Relaxed structures from a DFT study of these cases:
- rutile TiO2 with 4 Al for Ti and 4 Ta for Ti in 8 formula units; lowest arrangement found, stress-free
- anatase TiO2 with 4 Al for Ti and 4 Ta for Ti in 8 formula units; lowest arrangement found, stress-free
- α-PbO2-type TiO2 with 4 Al for Ti and 4 Ta for Ti in 8 formula units; lowest arrangement found, stress-free
- brookite TiO2 with 4 Al for Ti and 4 Ta for Ti in 8 formula units; lowest arrangement found, stress-free

They can include metastable forms, forms that only their symmetry keeps from distorting, and reference structures, such as a clean host or a free molecule. Many lattices were held, and may come from another functional. Learned potentials proposed many of the starting structures, and made any amorphous part.

A crystal, started in the rutile structure (AlTaO4), relaxed in PBEsol with the lattice free:
{"group": "P-42_1m", "cell": {"a": 4.575, "c": 5.921}, "sites": [["Al", "2c", 0, 0.5, 0.6258], ["O", "4e", 0.192, 0.692, 0.8698], ["O", "4e", 0.2024, 0.7024, 0.3804], ["Ta", "2c", 0, 0.5, 0.1442]]}

A crystal, started in the rutile structure (AlTaO4), relaxed in r2SCAN+rVV10 with the lattice free:
{"group": "P-42_1m", "cell": {"a": 4.558, "c": 5.916}, "sites": [["Al", "2c", 0, 0.5, 0.6258], ["O", "4e", 0.1917, 0.6917, 0.8692], ["O", "4e", 0.2025, 0.7025, 0.3814], ["Ta", "2c", 0, 0.5, 0.145]]}

A crystal, started in the rutile structure (AlTaO4), relaxed in LDA with the lattice free:
{"group": "P-42_1m", "cell": {"a": 4.54, "c": 5.886}, "sites": [["Al", "2c", 0, 0.5, 0.6253], ["O", "4e", 0.1917, 0.6917, 0.8693], ["O", "4e", 0.2031, 0.7031, 0.3809], ["Ta", "2c", 0, 0.5, 0.1442]]}

A crystal, started in the columbite structure (AlTaO4), relaxed in PBEsol with the lattice free:
{"group": "P2/c", "cell": {"a": 4.529, "b": 5.455, "c": 4.886, "beta": 91.42}, "sites": [["Al", "2e", 0, 0.3462, 0.25], ["O", "4g", 0.2233, 0.3894, 0.9275], ["O", "4g", 0.2665, 0.1179, 0.4121], ["Ta", "2f", 0.5, 0.1827, 0.75]]}

A crystal, started in the columbite structure (AlTaO4), loosely relaxed in r2SCAN+rVV10 with the lattice free:
{"group": "P2/c", "cell": {"a": 4.515, "b": 5.439, "c": 4.874, "beta": 91.54}, "sites": [["Al", "2e", 0, 0.346, 0.25], ["O", "4g", 0.2232, 0.3904, 0.9285], ["O", "4g", 0.2656, 0.118, 0.4117], ["Ta", "2f", 0.5, 0.1841, 0.75]]}

A crystal, started in the columbite structure (AlTaO4), loosely relaxed in LDA with the lattice free:
{"group": "P2/c", "cell": {"a": 4.503, "b": 5.404, "c": 4.851, "beta": 91.68}, "sites": [["Al", "2e", 0, 0.3456, 0.25], ["O", "4g", 0.2231, 0.3906, 0.9291], ["O", "4g", 0.266, 0.1169, 0.4113], ["Ta", "2f", 0.5, 0.1843, 0.75]]}

A crystal, started in the brookite structure (AlTaO4), relaxed in PBEsol with the lattice free:
{"group": "Pca2_1", "cell": {"a": 5.133, "b": 5.423, "c": 9.166}, "sites": [["Al", "4a", 0.1332, 0.6381, 0.1285], ["O", "4a", 0.0273, 0.1408, 0.7648], ["O", "4a", 0.0426, 0.6313, 0.7298], ["O", "4a", 0.1803, 0.8963, 0.9898], ["O", "4a", 0.1859, 0.4068, 0.5146], ["Ta", "4a", 0.1407, 0.1648, 0.3696]]}

A crystal, started in the brookite structure (AlTaO4), loosely relaxed in r2SCAN+rVV10 with the lattice free:
{"group": "Pca2_1", "cell": {"a": 5.117, "b": 5.41, "c": 9.136}, "sites": [["Al", "4a", 0.133, 0.6383, 0.1285], ["O", "4a", 0.0267, 0.1406, 0.7641], ["O", "4a", 0.0433, 0.6301, 0.7299], ["O", "4a", 0.1804, 0.8961, 0.9902], ["O", "4a", 0.1867, 0.4077, 0.5147], ["Ta", "4a", 0.1412, 0.1658, 0.3696]]}

A crystal, started in the brookite structure (AlTaO4), loosely relaxed in LDA with the lattice free:
{"group": "Pca2_1", "cell": {"a": 5.095, "b": 5.382, "c": 9.108}, "sites": [["Al", "4a", 0.1329, 0.6386, 0.1286], ["O", "4a", 0.0259, 0.1402, 0.7641], ["O", "4a", 0.0435, 0.6302, 0.7301], ["O", "4a", 0.1803, 0.896, 0.9898], ["O", "4a", 0.1872, 0.4074, 0.5151], ["Ta", "4a", 0.142, 0.1655, 0.3695]]}
